Relaxed surfaces of Sc4Sn3 (I-43d)

Miller indices refer to the conventional cell with roughly a = 8.6 Å. A slab's termination, or an adsorbate's site, needn't be the most stable one. Unless it was free, the lattice is the bulk crystal's, which may come from another functional.

A (100) slab (48 Sc and 36 Sn atoms), relaxed in PBEsol with the first 32 atoms held:
84
Lattice="8.6482 0 0 0 17.2963 0 0 0 27.8722" pbc="T T F"
Sc 4.961 3.687 11.774
Sc 8.011 4.961 11.774
Sc 4.961 12.335 11.774
Sc 8.011 13.609 11.774
Sn 2.162 4.324 12.218
Sn 2.162 12.972 12.218
Sc 1.525 1.525 12.663
Sc 2.799 7.123 12.663
Sc 1.525 10.173 12.663
Sc 2.799 15.771 12.663
Sn 4.324 1.081 13.299
Sn 0 7.567 13.299
Sn 4.324 9.729 13.299
Sn 0 16.215 13.299
Sc 7.123 1.525 13.936
Sc 5.849 7.123 13.936
Sc 7.123 10.173 13.936
Sc 5.849 15.771 13.936
Sn 6.486 4.324 14.38
Sn 6.486 12.972 14.38
Sc 3.687 3.687 14.825
Sc 0.637 4.961 14.825
Sc 3.687 12.335 14.825
Sc 0.637 13.609 14.825
Sn 1.081 2.162 15.461
Sn 3.243 6.486 15.461
Sn 1.081 10.81 15.461
Sn 3.243 15.134 15.461
Sc 3.687 0.637 16.098
Sc 0.637 8.011 16.098
Sc 3.687 9.285 16.098
Sc 0.637 16.66 16.098
Sc 3.772 0.895 7.689
Sc 3.772 9.543 7.689
Sn 6.41 -0.002 7.828
Sn 6.41 8.647 7.828
Sc 6.919 2.725 8.528
Sc 5.939 5.933 8.508
Sc 6.919 11.373 8.528
Sc 5.939 14.582 8.508
Sn 4.182 3.521 8.722
Sn 4.182 12.169 8.722
Sn 0.009 5.207 8.821
Sn 0.009 13.855 8.821
Sc 1.512 2.849 9.703
Sc 2.73 5.878 9.705
Sc 1.512 11.497 9.703
Sc 2.73 14.526 9.705
Sn 2.225 0.056 9.988
Sn 2.225 8.705 9.988
Sc 8.101 7.965 10.258
Sc 8.101 16.614 10.258
Sc 5.028 0.613 10.519
Sc 5.028 9.261 10.519
Sn 7.597 2.102 11.179
Sn 5.413 6.482 11.199
Sn 7.597 10.75 11.179
Sn 5.413 15.131 11.199
Sn 6.483 -0.001 16.503
Sn 6.483 8.647 16.503
Sc 7.089 2.738 16.937
Sc 5.884 5.905 16.938
Sc 7.089 11.387 16.937
Sc 5.884 14.553 16.938
Sn 0.021 5.239 17.749
Sn 0.021 13.887 17.749
Sn 4.304 3.407 17.751
Sn 4.304 12.055 17.751
Sc 1.501 2.714 18.274
Sc 2.825 5.934 18.272
Sc 1.501 11.362 18.274
Sc 2.825 14.582 18.272
Sn 2.16 0 18.752
Sn 2.16 8.648 18.752
Sc 5.023 0.906 19.077
Sc 7.946 7.738 19.076
Sc 5.023 9.554 19.077
Sc 7.946 16.386 19.076
Sc 6.488 4.323 19.58
Sc 6.488 12.971 19.58
Sn 7.735 1.829 19.767
Sn 5.237 6.813 19.769
Sn 7.735 10.477 19.767
Sn 5.237 15.461 19.769

A (100) slab (24 Sc and 18 Sn atoms), relaxed in PBEsol with the first 17 atoms held:
42
Lattice="8.6482 0 0 0 8.6482 0 0 0 27.428" pbc="T T F"
Sc 0.637 0.637 11.33
Sc 8.011 3.687 11.33
Sn 0 6.486 11.774
Sc 2.799 5.849 12.218
Sc 5.849 7.123 12.218
Sn 3.243 0 12.855
Sn 5.405 4.324 12.855
Sc 5.849 1.525 13.492
Sc 2.799 2.799 13.492
Sn 0 2.162 13.936
Sc 8.011 4.961 14.38
Sc 0.637 8.011 14.38
Sn 2.162 5.405 15.017
Sn 6.486 7.567 15.017
Sc 4.961 4.961 15.654
Sc 3.687 8.011 15.654
Sn 4.324 2.162 16.098
Sn 4.324 2.162 7.409
Sc 7.059 1.667 8.06
Sc 1.589 2.657 8.06
Sn 7.773 4.373 8.407
Sn 0.875 8.599 8.407
Sc 1.536 5.882 9.242
Sc 7.113 7.091 9.242
Sn 4.324 6.486 9.641
Sc 3.63 0.613 9.867
Sc 5.018 3.711 9.867
Sn 6.441 1.055 10.749
Sn 2.207 3.269 10.749
Sc 7.128 1.563 16.568
Sc 1.521 2.761 16.568
Sn 7.576 4.434 17.17
Sn 1.072 8.538 17.17
Sc 1.606 5.75 17.888
Sc 7.042 7.222 17.888
Sn 4.324 6.486 18.298
Sc 3.727 0.643 18.608
Sc 4.921 3.681 18.608
Sn 6.441 1.26 19.505
Sn 2.207 3.064 19.505
Sc 0.517 0.686 19.756
Sc 8.131 3.638 19.756

A (310) slab (32 Sc and 24 Sn atoms), relaxed in PBEsol with the first 24 atoms held:
56
Lattice="8.6482 0 0 -4.3241 13.6739 0 0 0 25.0946" pbc="T T F"
Sc 3.687 6.434 10.405
Sc 1.525 13.271 10.405
Sn 1.081 4.786 10.527
Sc 3.687 3.138 10.648
Sc -2.799 9.975 10.648
Sc 0.637 7.642 10.808
Sn 6.486 2.393 10.868
Sn 4.324 12.648 10.868
Sc -1.525 12.868 11.613
Sn 3.243 8.888 11.894
Sc -1.525 4.908 12.175
Sn 2.162 1.709 12.92
Sn 4.324 5.128 12.92
Sc 0.637 10.134 12.98
Sc 8.011 0.965 13.14
Sc 5.849 7.802 13.14
Sn 1.081 12.99 13.261
Sc 1.525 4.505 13.383
Sc 3.687 11.342 13.383
Sc 4.961 2.173 13.542
Sn 0 7.179 13.603
Sn -2.162 10.597 13.603
Sc 2.799 7.399 14.348
Sn -1.081 3.418 14.629
Sn -0.307 2.317 7.377
Sn 1.924 12.552 7.487
Sn -3.181 10.306 7.637
Sc 4.747 7.504 7.704
Sc 5.603 1.764 7.991
Sc 2.029 3.829 7.952
Sc -0.802 12.048 7.981
Sc -3.991 13.168 8.044
Sn 4.706 4.602 8.095
Sn 1.851 7.322 8.084
Sc -0.684 8.748 8.073
Sc -1.206 4.688 8.781
Sn 2.924 0.942 8.915
Sc 2.733 10.157 9.105
Sn -2.137 7.167 10.13
Sn 0.043 10.601 10.248
Sc 0.548 1.958 10.29
Sc -1.574 13.139 14.908
Sc 4.828 4.616 15.723
Sc 1.529 2.391 15.773
Sc -0.607 9.118 15.796
Sn 2.221 9.887 15.753
Sn 4.33 13.393 15.94
Sc -0.627 5.828 15.976
Sc 1.462 12.655 16.096
Sc 5.07 10.444 16.244
Sn 5.583 7.468 16.269
Sn 4.241 1.618 16.434
Sn 2.087 5.179 16.446
Sc 6.971 1.885 16.847
Sn -1.019 11.545 17.228
Sc 2.985 7.661 17.395

A (611) slab (64 Sc and 48 Sn atoms), relaxed in PBEsol with the first 42 atoms held:
112
Lattice="12.2303 0 0 0 18.8482 0 0 0 25.8663" pbc="T T F"
Sn 1.529 8.184 10.876
Sn 10.702 17.608 10.876
Sc 0 1.226 11.001
Sc 11.33 6.594 10.957
Sc 0 10.651 11.001
Sc 0.901 16.018 10.957
Sn 0.764 4.216 11.051
Sn 11.466 13.64 11.051
Sc 3.058 2.449 11.289
Sc 9.173 11.874 11.289
Sn 8.408 5.704 11.402
Sn 3.822 15.128 11.402
Sc 8.272 0.146 11.659
Sc 3.958 9.57 11.659
Sn 4.586 4.712 12.279
Sn 7.644 14.136 12.279
Sc 7.016 3.122 12.36
Sc 6.115 7.179 12.404
Sc 5.215 12.546 12.36
Sc 6.115 16.603 12.404
Sn 5.351 0.744 12.454
Sn 6.88 10.168 12.454
Sc 9.173 8.401 12.692
Sc 3.058 17.826 12.692
Sn 9.937 2.232 12.805
Sn 2.293 11.656 12.805
Sc 2.157 6.098 13.062
Sc 10.073 15.522 13.062
Sn 1.529 1.24 13.681
Sn 10.702 10.664 13.681
Sc 0 3.706 13.806
Sc 0.901 9.074 13.763
Sc 0 13.131 13.806
Sc 11.33 18.498 13.763
Sn 11.466 6.696 13.857
Sn 0.764 16.12 13.857
Sc 9.173 4.929 14.095
Sc 3.058 14.354 14.095
Sn 3.822 8.184 14.208
Sn 8.408 17.608 14.208
Sc 3.958 2.626 14.465
Sc 8.272 12.05 14.465
Sc 2.114 1.257 7.72
Sc 10.117 10.681 7.72
Sn 10.751 5.79 7.988
Sn 1.479 15.214 7.988
Sn 11.482 1.617 8.064
Sn 0.748 11.042 8.064
Sc 0.771 4.087 8.251
Sc 11.459 13.511 8.251
Sc 12.206 8.214 8.357
Sc 0.025 17.638 8.357
Sn 3.74 3.398 8.476
Sn 8.491 12.822 8.476
Sc 3.109 9.416 8.645
Sc 9.122 18.84 8.645
Sc 8.411 7.082 8.948
Sc 3.819 16.507 8.948
Sn 5.474 7.647 9.361
Sn 6.757 17.072 9.361
Sn 7.626 2.248 9.475
Sn 4.604 11.673 9.475
Sc 5.213 0.761 9.556
Sc 7.018 10.185 9.556
Sc 6.091 4.672 9.68
Sc 6.139 14.097 9.68
Sc 3.107 5.96 9.896
Sc 9.123 15.384 9.896
Sc 10.05 3.651 10.042
Sn 9.903 9.197 10.041
Sc 2.18 13.075 10.042
Sn 2.328 18.621 10.041
Sn 7.643 7.199 15.049
Sn 4.587 16.623 15.049
Sc 6.114 0.224 15.24
Sn 6.916 3.195 15.186
Sc 5.24 5.59 15.195
Sc 6.117 9.648 15.24
Sn 5.314 12.619 15.186
Sc 6.99 15.014 15.195
Sn 2.258 4.75 15.621
Sn 9.972 14.174 15.621
Sc 9.205 1.394 15.736
Sc 3.026 10.818 15.736
Sc 10.118 8.575 15.828
Sc 2.112 17.999 15.828
Sc 0.773 2.093 16.437
Sc 11.457 11.517 16.437
Sn 10.659 3.757 16.521
Sn 1.571 13.181 16.521
Sc 12.17 6.18 16.626
Sc 0.061 15.604 16.626
Sn 0.766 9.023 16.765
Sn 11.464 18.448 16.765
Sc 3.222 7.427 16.949
Sc 9.009 16.851 16.949
Sc 8.183 5.088 17.188
Sc 4.048 14.512 17.188
Sn 3.569 1.192 17.258
Sn 8.661 10.616 17.258
Sc 6.004 2.601 17.774
Sc 6.227 12.025 17.774
Sn 7.538 0.245 17.935
Sc 7.11 8.055 17.909
Sn 4.692 9.669 17.935
Sc 5.121 17.479 17.909
Sc 3.193 3.949 18.088
Sc 9.038 13.373 18.088
Sn 5.448 5.591 18.217
Sn 6.782 15.015 18.217
Sn 9.929 7.064 18.282
Sn 2.301 16.488 18.282

A (321) slab (40 Sc and 30 Sn atoms), relaxed in PBEsol with the first 29 atoms held:
70
Lattice="7.4895 0 0 -2.4965 18.6822 0 0 0 27.8181" pbc="T T F"
Sn 0.624 13.845 11.546
Sc 4.625 5.886 11.732
Sc 3.377 15.227 11.732
Sn 4.369 2.836 12.124
Sc 0.881 7.655 12.073
Sc 3.377 9.812 12.279
Sn 1.872 17.515 12.702
Sc 2.129 4.319 13.228
Sn 0.624 1.835 13.28
Sc -0.368 15.817 13.434
Sn -0.624 5.671 13.569
Sn 0.624 10.342 13.569
Sc -1.394 12.677 13.569
Sc 2.351 12.677 13.569
Sn 3.121 7.173 13.858
Sc 5.874 8.555 14.044
Sc 4.625 17.896 14.044
Sc 3.377 0.983 14.384
Sn 4.369 14.846 14.435
Sc 5.874 3.14 14.59
Sn 4.369 10.842 15.013
Sc 2.129 16.329 15.54
Sn 0.624 13.845 15.591
Sc 2.129 9.145 15.745
Sn 3.121 3.67 15.88
Sc 1.103 6.005 15.88
Sc 4.848 6.005 15.88
Sn -0.624 17.681 15.88
Sn 5.617 0.5 16.169
Sc 5.905 2.418 8.019
Sn 3.197 15.058 8.612
Sc 4.32 17.66 8.707
Sn 5.399 5.144 8.789
Sn 4.154 0.376 8.861
Sc -0.15 7.245 9.138
Sn 0.739 1.636 9.185
Sc 3.578 7.445 9.196
Sc 3.248 3.249 9.527
Sn 1.724 9.562 9.628
Sc 2.259 12.549 9.584
Sc -1.726 14.312 9.832
Sc 1.018 16.455 9.992
Sn 1.83 5.531 10.396
Sc -0.394 3.803 10.988
Sn 5.601 8.517 10.994
Sc -0.4 10.961 10.976
Sc 6.091 0.665 11.227
Sn -1.817 16.944 11.165
Sc 2.355 0.615 11.302
Sn 4.431 12.311 11.306
Sc -0.319 11.183 16.321
Sc 0.837 1.918 16.38
Sn -0.738 8.186 16.73
Sc 3.434 13.046 16.719
Sc -1.595 15.129 16.913
Sn 6.797 4.299 17.382
Sc 4.497 9.669 17.808
Sc 4.668 2.499 17.94
Sn 3.095 7.058 17.974
Sn 3.059 15.719 18.218
Sc 1.127 17.941 18.165
Sn 1.99 11.155 18.302
Sc 5.048 17.971 18.264
Sc 1.956 4.392 18.491
Sn 5.745 12.254 18.532
Sc 0.782 13.832 18.629
Sc 0.982 8.649 18.826
Sn 2.115 1.544 19.031
Sn -0.581 16.181 19.637
Sc 4.813 14.429 19.923

A (411) slab (40 Sc and 30 Sn atoms), relaxed in PBEsol with the first 25 atoms held:
70
Lattice="12.2303 0 0 -6.1152 12.9722 0 0 0 24.9733" pbc="T T F"
Sn 1.529 6.846 10.598
Sn 8.408 4.324 10.853
Sc 0 9.285 10.989
Sc -3.058 10.47 11.408
Sn -0.764 12.252 11.363
Sc 7.016 1.654 11.527
Sc 3.958 8.14 11.527
Sn 4.586 3.243 11.618
Sn 9.937 0.721 11.872
Sc 6.115 5.682 12.009
Sc -3.058 6.866 12.427
Sn 6.88 8.648 12.382
Sc 2.157 4.536 12.546
Sc 5.215 11.022 12.546
Sn -4.586 12.612 12.637
Sn 2.293 10.09 12.892
Sc 0 2.078 13.028
Sc 9.173 3.263 13.447
Sn -0.764 5.045 13.401
Sc 3.958 0.933 13.565
Sc 0.901 7.419 13.565
Sn -1.529 9.009 13.656
Sn 3.822 6.486 13.911
Sc 0 11.447 14.047
Sn 6.88 1.441 14.42
Sc 1.22 1.659 7.732
Sn 3.955 2.27 7.782
Sn -0.399 4.262 7.766
Sc -2.084 9.78 7.855
Sc -0.023 7.178 8.125
Sn 0.741 10.057 8.135
Sc 9.141 5.528 8.369
Sn 7.741 1.174 8.549
Sc 3.106 8.347 8.514
Sc -0.813 12.657 8.499
Sn -3.908 11.781 8.61
Sc 6.158 3.578 9.037
Sn 5.319 6.404 9.055
Sc 2.9 4.602 9.21
Sc 10.102 2.415 9.499
Sc 6.968 8.787 9.514
Sn 4.637 10.421 9.605
Sn -2.356 7.863 9.834
Sc 6.059 12.844 10.086
Sc 2.205 11.771 10.307
Sc 3.079 1.113 10.423
Sn 0.748 2.814 10.354
Sc -0.867 5.255 10.624
Sc 5.235 3.831 14.574
Sc -4.022 10.312 14.551
Sn 7.699 5.445 14.652
Sc 3.099 12.599 14.687
Sn 2.281 2.868 14.867
Sc 6.143 7.835 15.081
Sc 0.716 0.202 15.465
Sc -2.033 6.66 15.546
Sc 2.871 9.056 15.545
Sn 5.333 10.662 15.53
Sn 10.611 1.928 15.844
Sc 0.069 4.203 15.978
Sn -2.565 12.201 16.191
Sc 8.062 3.212 16.489
Sc 3.101 5.313 16.465
Sn 0.757 7.039 16.596
Sc -0.965 9.563 16.551
Sn 1.4 11.22 16.744
Sn -3.795 8.517 16.791
Sc 5.957 0.603 16.945
Sc 3.058 1.871 17.335
Sn 5.331 3.493 17.544
